Relaxed crystal structures

Ba6O5 (P4/mmm), relaxed in r2SCAN+rVV10:
{"group": "P4/mmm", "cell": {"a": 3.93, "c": 16.537}, "sites": [["Ba", "1a", 0, 0, 0], ["Ba", "2h", 0.5, 0.5, 0.1738], ["Ba", "2g", 0, 0, 0.3362], ["Ba", "1d", 0.5, 0.5, 0.5], ["O", "2g", 0, 0, 0.1646], ["O", "2h", 0.5, 0.5, 0.3329], ["O", "1b", 0, 0, 0.5]]}

Ba5O4 (Immm), relaxed in r2SCAN+rVV10:
{"group": "Immm", "cell": {"a": 3.907, "b": 5.554, "c": 19.929}, "sites": [["Ba", "2d", 0.5, 0, 0.5], ["Ba", "4j", 0.5, 0, 0.1119], ["Ba", "4j", 0.5, 0, 0.3012], ["O", "4i", 0, 0, 0.3992], ["O", "4i", 0, 0, 0.2001]]}

Ba8O7 (Fm-3m), relaxed in r2SCAN+rVV10:
{"group": "Fm-3m", "cell": {"a": 11.047}, "sites": [["Ba", "24e", 0.2561, 0, 0], ["Ba", "8c", 0.25, 0.25, 0.25], ["O", "4b", 0.5, 0.5, 0.5], ["O", "24d", 0, 0.25, 0.25]]}

Ba8O7 (P4/mmm), relaxed in r2SCAN+rVV10:
{"group": "P4/mmm", "cell": {"a": 7.828, "c": 5.528}, "sites": [["Ba", "4j", 0.2573, 0.2573, 0], ["Ba", "1b", 0, 0, 0.5], ["Ba", "2e", 0, 0.5, 0.5], ["Ba", "1d", 0.5, 0.5, 0.5], ["O", "2f", 0, 0.5, 0], ["O", "1c", 0.5, 0.5, 0], ["O", "4k", 0.2494, 0.2494, 0.5]]}

Ba8O7 (Fm-3m), relaxed in LDA:
{"group": "Fm-3m", "cell": {"a": 10.873}, "sites": [["Ba", "24e", 0.2558, 0, 0], ["Ba", "8c", 0.25, 0.25, 0.25], ["O", "4b", 0.5, 0.5, 0.5], ["O", "24d", 0, 0.25, 0.25]]}

Ba4O3 (P63/mmc), relaxed in r2SCAN+rVV10:
{"group": "P6_3/mmc", "cell": {"a": 7.769, "c": 6.652}, "sites": [["Ba", "6h", 0.1814, 0.3628, 0.25], ["Ba", "2d", "1/3", "2/3", 0.75], ["O", "6g", 0.5, 0, 0]]}

Ba3O2 (P4/nmm), relaxed in r2SCAN+rVV10:
{"group": "P4/nmm", "origin": 2, "cell": {"a": 3.967, "c": 17.295}, "sites": [["Ba", "2c", 0.25, 0.25, 0.108], ["Ba", "2c", 0.25, 0.25, 0.7294], ["Ba", "2c", 0.25, 0.25, 0.4229], ["O", "2c", 0.25, 0.25, 0.2591], ["O", "2c", 0.25, 0.25, 0.5793]]}

Ba3O2 (P4/nmm), relaxed in rev-vdW-DF2:
{"group": "P4/nmm", "origin": 2, "cell": {"a": 3.982, "c": 16.985}, "sites": [["Ba", "2c", 0.25, 0.25, 0.1042], ["Ba", "2c", 0.25, 0.25, 0.7336], ["Ba", "2c", 0.25, 0.25, 0.4213], ["O", "2c", 0.25, 0.25, 0.2559], ["O", "2c", 0.25, 0.25, 0.5812]]}

Ba7(O2)8 (I4/mmm), relaxed in r2SCAN+rVV10:
{"group": "I4/mmm", "cell": {"a": 7.613, "c": 13.572}, "sites": [["Ba", "2b", 0, 0, 0.5], ["Ba", "4c", 0, 0.5, 0], ["Ba", "8f", 0.25, 0.25, 0.25], ["O", "4e", 0, 0, 0.2022], ["O", "4e", 0, 0, 0.3094], ["O", "8g", 0, 0.5, 0.1956], ["O", "16m", 0.2571, 0.2571, 0.052]]}

Ba7O6 (R-3), relaxed in r2SCAN+rVV10:
{"group": "R-3", "cell": {"a": 10.35, "c": 9.623}, "sites": [["Ba", "3b", 0, 0, 0.5], ["Ba", "18f", 0.0449, 0.2462, 0.1761], ["O", "18f", 0.4263, 0.1407, -0.0011]]}

Ba9O8 (I4/mmm), relaxed in r2SCAN+rVV10:
{"group": "I4/mmm", "cell": {"a": 11.73, "c": 5.535}, "sites": [["Ba", "2b", 0, 0, 0.5], ["Ba", "8h", 0.1728, 0.1728, 0], ["Ba", "8j", 0.166, 0.5, 0], ["O", "8i", 0.3311, 0, 0], ["O", "8h", 0.3337, 0.3337, 0]]}

Ba7O6 (P-3m1), relaxed in r2SCAN+rVV10:
{"group": "P-3m1", "cell": {"a": 3.906, "c": 23.079}, "sites": [["Ba", "1a", 0, 0, 0], ["Ba", "2d", "1/3", "2/3", 0.8634], ["Ba", "2d", "1/3", "2/3", 0.2727], ["Ba", "2c", 0, 0, 0.4084], ["O", "2d", "1/3", "2/3", 0.0696], ["O", "2c", 0, 0, 0.2093], ["O", "2d", "1/3", "2/3", 0.6494]]}

Ba10O9 (P4/mmm), relaxed in r2SCAN+rVV10:
{"group": "P4/mmm", "cell": {"a": 3.916, "c": 27.587}, "sites": [["Ba", "1a", 0, 0, 0], ["Ba", "2h", 0.5, 0.5, 0.1046], ["Ba", "2g", 0, 0, 0.2027], ["Ba", "2h", 0.5, 0.5, 0.3018], ["Ba", "2g", 0, 0, 0.4009], ["Ba", "1d", 0.5, 0.5, 0.5], ["O", "2g", 0, 0, 0.0984], ["O", "2h", 0.5, 0.5, 0.1996], ["O", "2g", 0, 0, 0.2998], ["O", "2h", 0.5, 0.5, 0.4], ["O", "1b", 0, 0, 0.5]]}
